Relaxed structures from a DFT study of SiCl4 adsorbed on amorphous Al2O3 with 7.2 F per nm²

They can include metastable forms and reference structures, such as a clean host or a free molecule. Learned potentials proposed many of the starting structures, and made any amorphous part.

A slab (Al36Cl4F8H6O53Si), relaxed in r2SCAN+rVV10 with the first 52 atoms held:
108
Lattice="10.3634 0 0 -0.0736 10.699 0 0 0 32" pbc="T T F"
H 0.559 4.656 5
H 9.607 0.713 5.199
H 5.632 10.403 5.731
O 0.467 5.129 5.829
O 9.748 10.666 5.761
H 9.216 6.821 6.071
O 5.081 10.394 6.52
H 5.85 3.325 6.611
H 1.074 0.032 6.696
O 8.667 6.339 6.703
O 9.895 2.857 6.856
O 7.309 9.059 6.923
O 7.394 1.112 7.008
O 5.21 2.731 7.013
O 2.407 3.369 7.13
Al 9.449 4.684 7.081
Al 1.776 5.05 7.104
O 2.843 6.349 7.106
Al 8.641 10.293 7.097
O 1.708 0.529 7.281
Al 1.059 2.227 7.485
Al 5.694 1.061 7.626
O 7.882 4.029 7.639
O 9.609 8.793 7.656
Al 8.473 2.212 7.85
Al 5.698 9.097 7.78
Al 8.071 7.673 7.858
O 3.776 9.044 8.201
Al 3.864 3.176 8.336
O 0.419 4.942 8.326
O 9.387 0.712 8.424
Al 3.141 7.388 8.432
O 4.031 1.361 8.509
O 6.329 7.542 8.528
Al 2.936 10.63 8.5
O 5.972 10.427 8.972
Al 6.879 4.149 9.114
O 0.801 2.328 9.245
O 5.134 4.168 9.174
Al 10.305 8.272 9.16
O 1.593 7.613 9.329
O 9.011 7.104 9.36
O 7.605 2.534 9.503
O 2.728 4.054 9.619
Al 0.226 0.58 9.739
O 4.096 6.629 9.674
Al 0.954 4.024 9.782
O 1.936 10.629 9.955
O 7.274 5.504 10.122
Al 5.875 6.843 10.183
O 9.971 9.604 10.252
Al 4.009 4.947 10.604
Al 8.879 5.945 10.702
Al 5.892 10.091 10.684
O 10.068 4.609 10.886
Al 8.132 1.838 11.043
Al 1.983 7.237 11.04
O 9.812 1.268 11.226
O 6.341 8.375 11.214
O 7.017 0.557 11.472
O 2.478 5.626 11.526
O 5.213 5.712 11.646
O 0.3 7.43 11.655
Al 2.602 10.425 11.687
O 4.46 10.549 11.662
Al 10.071 9.137 11.903
O 2.763 8.526 11.974
O 8.052 3.241 12.106
O 2.304 1.424 12.331
O 5.226 2.492 12.301
O 8.611 5.897 12.526
O 0.898 10.178 12.586
Al 0.454 1.199 12.749
Al 9.565 4.268 12.702
Al 5.749 0.69 12.943
F 0.442 3.006 12.911
O 8.836 8.504 12.945
Al 3.622 2.33 13.047
Al 7.05 8.489 12.968
Al 6.643 3.159 13.198
Al 2.261 5.226 13.266
Al 5.126 5.944 13.382
Al 9.969 6.962 13.359
O 0.551 5.432 13.473
O 3.232 3.885 13.575
Al 2.751 8.145 13.717
O 6.592 9.994 13.69
O 3.463 6.529 13.849
O 6.485 7.045 13.807
O 9.527 1.181 14.039
O 6.181 4.645 14.001
F 4.277 1.044 14.065
O 6.828 1.678 14.079
Al 7.683 5.639 14.225
F 1.052 7.875 14.157
O 8.724 4.086 14.382
F 3.391 9.346 14.623
Al 7.928 0.4 14.671
F 8.981 6.713 14.857
Al 9.42 2.631 15.142
F 8.274 9.878 15.722
F 0.521 2.976 15.83
F 8.303 1.788 16.134
Cl 4.087 4.696 16.778
Cl 5.026 7.867 16.848
Cl 7.301 5.478 16.916
Si 5.403 6.019 17.533
Cl 5.414 5.961 19.543

A slab (Al36Cl4F8H6O53Si), relaxed in r2SCAN+rVV10 with the first 52 atoms held:
108
Lattice="10.3634 0 0 -0.0736 10.699 0 0 0 32" pbc="T T F"
H 0.559 4.656 5
H 9.607 0.713 5.199
H 5.632 10.403 5.731
O 0.467 5.129 5.829
O 9.748 10.666 5.761
H 9.216 6.821 6.071
O 5.081 10.394 6.52
H 5.85 3.325 6.611
H 1.074 0.032 6.696
O 8.667 6.339 6.703
O 9.895 2.857 6.856
O 7.309 9.059 6.923
O 7.394 1.112 7.008
O 5.21 2.731 7.013
O 2.407 3.369 7.13
Al 9.449 4.684 7.081
Al 1.776 5.05 7.104
O 2.843 6.349 7.106
Al 8.641 10.293 7.097
O 1.708 0.529 7.281
Al 1.059 2.227 7.485
Al 5.694 1.061 7.626
O 7.882 4.029 7.639
O 9.609 8.793 7.656
Al 8.473 2.212 7.85
Al 5.698 9.097 7.78
Al 8.071 7.673 7.858
O 3.776 9.044 8.201
Al 3.864 3.176 8.336
O 0.419 4.942 8.326
O 9.387 0.712 8.424
Al 3.141 7.388 8.432
O 4.031 1.361 8.509
O 6.329 7.542 8.528
Al 2.936 10.63 8.5
O 5.972 10.427 8.972
Al 6.879 4.149 9.114
O 0.801 2.328 9.245
O 5.134 4.168 9.174
Al 10.305 8.272 9.16
O 1.593 7.613 9.329
O 9.011 7.104 9.36
O 7.605 2.534 9.503
O 2.728 4.054 9.619
Al 0.226 0.58 9.739
O 4.096 6.629 9.674
Al 0.954 4.024 9.782
O 1.936 10.629 9.955
O 7.274 5.504 10.122
Al 5.875 6.843 10.183
O 9.971 9.604 10.252
Al 4.009 4.947 10.604
Al 8.879 5.946 10.702
Al 5.893 10.09 10.684
O 10.066 4.609 10.885
Al 8.132 1.838 11.042
Al 1.982 7.236 11.041
O 9.812 1.268 11.226
O 6.341 8.374 11.216
O 7.017 0.557 11.47
O 2.474 5.622 11.523
O 5.213 5.709 11.648
O 0.299 7.429 11.655
Al 2.603 10.427 11.685
O 4.462 10.549 11.664
Al 10.071 9.137 11.904
O 2.761 8.53 11.973
O 8.049 3.243 12.101
O 2.308 1.425 12.335
O 5.226 2.49 12.308
O 8.608 5.898 12.526
O 0.899 10.18 12.587
Al 0.456 1.202 12.749
Al 9.562 4.268 12.698
Al 5.752 0.69 12.941
F 0.446 3.01 12.904
O 8.837 8.502 12.947
Al 7.05 8.485 12.97
Al 3.623 2.332 13.057
Al 6.645 3.16 13.2
Al 2.258 5.223 13.264
Al 5.122 5.946 13.385
Al 9.965 6.962 13.361
O 0.547 5.432 13.474
O 3.236 3.889 13.584
Al 2.748 8.147 13.716
O 6.597 9.995 13.687
O 3.455 6.53 13.832
O 6.482 7.044 13.813
O 9.529 1.185 14.036
O 6.176 4.645 14.008
F 4.278 1.039 14.071
O 6.833 1.676 14.077
Al 7.68 5.636 14.226
F 1.048 7.876 14.158
O 8.719 4.08 14.373
Al 7.935 0.395 14.662
F 3.407 9.313 14.652
F 8.976 6.707 14.863
Al 9.42 2.633 15.142
F 8.302 9.876 15.706
F 0.52 2.981 15.826
F 8.306 1.788 16.136
Cl 5.165 2.921 16.743
Cl 7.352 5.45 16.929
Cl 4.129 6.062 16.948
Si 5.514 4.724 17.542
Cl 5.594 4.627 19.549

A slab (Al36Cl4F8H6O53Si), relaxed in r2SCAN+rVV10 with the first 52 atoms held:
108
Lattice="10.3634 0 0 -0.0736 10.699 0 0 0 32" pbc="T T F"
H 0.559 4.656 5
H 9.607 0.713 5.199
H 5.632 10.403 5.731
O 0.467 5.129 5.829
O 9.748 10.666 5.761
H 9.216 6.821 6.071
O 5.081 10.394 6.52
H 5.85 3.325 6.611
H 1.074 0.032 6.696
O 8.667 6.339 6.703
O 9.895 2.857 6.856
O 7.309 9.059 6.923
O 7.394 1.112 7.008
O 5.21 2.731 7.013
O 2.407 3.369 7.13
Al 9.449 4.684 7.081
Al 1.776 5.05 7.104
O 2.843 6.349 7.106
Al 8.641 10.293 7.097
O 1.708 0.529 7.281
Al 1.059 2.227 7.485
Al 5.694 1.061 7.626
O 7.882 4.029 7.639
O 9.609 8.793 7.656
Al 8.473 2.212 7.85
Al 5.698 9.097 7.78
Al 8.071 7.673 7.858
O 3.776 9.044 8.201
Al 3.864 3.176 8.336
O 0.419 4.942 8.326
O 9.387 0.712 8.424
Al 3.141 7.388 8.432
O 4.031 1.361 8.509
O 6.329 7.542 8.528
Al 2.936 10.63 8.5
O 5.972 10.427 8.972
Al 6.879 4.149 9.114
O 0.801 2.328 9.245
O 5.134 4.168 9.174
Al 10.305 8.272 9.16
O 1.593 7.613 9.329
O 9.011 7.104 9.36
O 7.605 2.534 9.503
O 2.728 4.054 9.619
Al 0.226 0.58 9.739
O 4.096 6.629 9.674
Al 0.954 4.024 9.782
O 1.936 10.629 9.955
O 7.274 5.504 10.122
Al 5.875 6.843 10.183
O 9.971 9.604 10.252
Al 4.009 4.947 10.604
Al 8.878 5.947 10.704
Al 5.894 10.091 10.683
O 10.067 4.612 10.886
Al 8.132 1.839 11.043
Al 1.983 7.237 11.043
O 9.81 1.267 11.222
O 6.345 8.375 11.213
O 7.014 0.56 11.471
O 2.48 5.627 11.529
O 5.214 5.714 11.644
O 0.3 7.43 11.656
Al 2.602 10.424 11.687
O 4.46 10.544 11.661
Al 10.071 9.137 11.904
O 2.764 8.523 11.982
O 8.05 3.242 12.106
O 2.303 1.423 12.327
O 5.219 2.487 12.297
O 8.612 5.899 12.531
O 0.899 10.178 12.586
Al 0.454 1.201 12.743
Al 9.564 4.272 12.701
Al 5.743 0.688 12.941
F 0.442 3.009 12.895
Al 7.053 8.486 12.966
O 8.84 8.504 12.951
Al 3.617 2.327 13.052
Al 6.634 3.157 13.189
Al 2.264 5.222 13.269
Al 5.13 5.946 13.379
Al 9.969 6.962 13.362
O 0.553 5.434 13.477
O 3.235 3.884 13.578
Al 2.757 8.139 13.725
O 6.601 9.996 13.683
O 6.486 7.046 13.807
O 3.467 6.522 13.858
O 9.513 1.181 14.017
O 6.18 4.642 13.992
F 4.271 1.032 14.059
O 6.817 1.682 14.081
Al 7.682 5.634 14.241
F 1.054 7.875 14.162
O 8.737 4.089 14.385
Al 7.925 0.407 14.648
F 3.415 9.315 14.648
F 8.98 6.714 14.87
Al 9.438 2.629 15.126
F 0.594 2.896 15.731
F 8.29 9.91 15.721
F 8.326 1.815 16.138
Cl 6.905 5.502 16.767
Cl 10.046 5.048 17.657
Cl 8.654 8.045 17.984
Si 8.382 6.075 18.12
Cl 7.683 5.532 19.93
